Relaxed surfaces of ThNSb (P4/nmm)

Miller indices refer to the conventional cell with roughly a = 4.2 Å, c = 7.8 Å. A slab's termination, or an adsorbate's site, needn't be the most stable one. Unless it was free, the lattice is the bulk crystal's, which may come from another functional.

A (101) slab (8 N, 8 Sb and 8 Th atoms), relaxed in r2SCAN+rVV10:
24
Lattice="4.2561 0 0 0 8.8337 0 0 0 28.6734" pbc="T T F"
Sb 1.064 3.8 7.63
N 3.192 8.399 8.146
Th 1.064 0.383 8.511
Th 3.192 6.378 9.226
Sb 3.192 3.07 9.473
N 1.064 7.267 9.775
Sb 1.064 1.812 11.544
N 3.192 6.292 11.606
Th 1.064 7.213 12.125
Th 3.192 4.304 12.879
Sb 3.192 0.909 13.304
N 1.064 5.218 13.413
N 3.192 4.247 15.261
Sb 1.064 8.556 15.369
Th 1.064 5.161 15.795
Th 3.192 2.252 16.549
N 1.064 3.173 17.067
Sb 3.192 7.653 17.13
N 3.192 2.198 18.899
Sb 1.064 6.395 19.201
Th 1.064 3.087 19.447
Th 3.192 0.248 20.162
N 1.064 1.066 20.527
Sb 3.192 5.665 21.043

A (001) slab (4 N, 4 Sb and 4 Th atoms), relaxed in r2SCAN+rVV10 with the first 5 atoms held:
12
Lattice="4.2561 0 0 0 4.2561 0 0 0 28.3092" pbc="T T F"
N 3.192 1.064 11.68
N 1.064 3.192 11.68
Th 3.192 3.192 12.758
Sb 3.192 1.064 15.551
Sb 1.064 3.192 15.551
Sb 3.192 1.064 7.721
Sb 1.064 3.192 7.721
Th 1.064 1.064 10.597
Th 1.064 1.064 18.222
N 3.192 1.064 19.41
N 1.064 3.192 19.41
Th 3.192 3.192 20.369

A (102) slab (10 N, 10 Sb and 10 Th atoms), relaxed in r2SCAN+rVV10:
30
Lattice="4.2561 0 0 0 11.5055 0 0 0 28.5055" pbc="T T F"
Sb 3.192 5.058 7.752
N 3.192 10.598 8.155
Th 3.192 8.34 8.601
Sb 1.064 3.385 8.676
Th 1.064 11.288 8.74
N 1.064 8.989 9.288
Sb 3.192 1.908 10.671
N 3.192 7.568 10.775
Th 3.192 5.21 11.279
Th 1.064 8.24 11.575
Sb 1.064 0.334 11.964
N 1.064 5.927 12.071
N 3.192 4.429 13.554
Sb 3.192 10.161 13.576
Th 3.192 2.129 14.166
Th 1.064 5.138 14.34
Sb 1.064 8.611 14.93
N 1.064 2.838 14.951
N 3.192 1.339 16.435
Sb 3.192 6.933 16.542
Th 3.192 10.532 16.93
Th 1.064 2.057 17.226
N 1.064 11.204 17.73
Sb 1.064 5.359 17.835
N 3.192 9.784 19.217
Sb 3.192 3.882 19.829
Th 3.192 7.485 19.765
Th 1.064 10.432 19.905
N 1.064 8.174 20.35
Sb 1.064 2.209 20.753

A (201) slab (10 N, 10 Sb and 10 Th atoms), relaxed in r2SCAN+rVV10:
30
Lattice="4.2561 0 0 0 16.0559 0 0 0 25.8796" pbc="T T F"
Sb 1.064 2.592 7.593
Th 3.192 5.522 8.621
N 1.064 6.303 8.9
N 3.192 14.767 9.223
Th 1.064 15.634 9.378
Sb 3.192 2.451 9.558
Sb 1.064 10.314 9.783
N 3.192 6.076 10.812
Th 3.192 13.061 10.768
Th 1.064 7.115 11.057
N 1.064 14.062 11.079
Sb 3.192 9.863 11.724
Sb 1.064 1.687 11.972
Th 3.192 4.449 12.516
N 1.064 5.462 12.797
N 3.192 13.545 13.082
Th 1.064 14.558 13.364
Sb 3.192 1.264 13.907
Sb 1.064 9.144 14.155
N 3.192 4.945 14.8
Th 3.192 11.891 14.823
Th 1.064 5.946 15.112
N 1.064 12.931 15.067
Sb 3.192 8.693 16.097
Sb 1.064 0.5 16.322
Th 3.192 3.372 16.501
N 1.064 4.24 16.657
N 3.192 12.704 16.98
Th 1.064 13.485 17.258
Sb 3.192 0.359 18.287
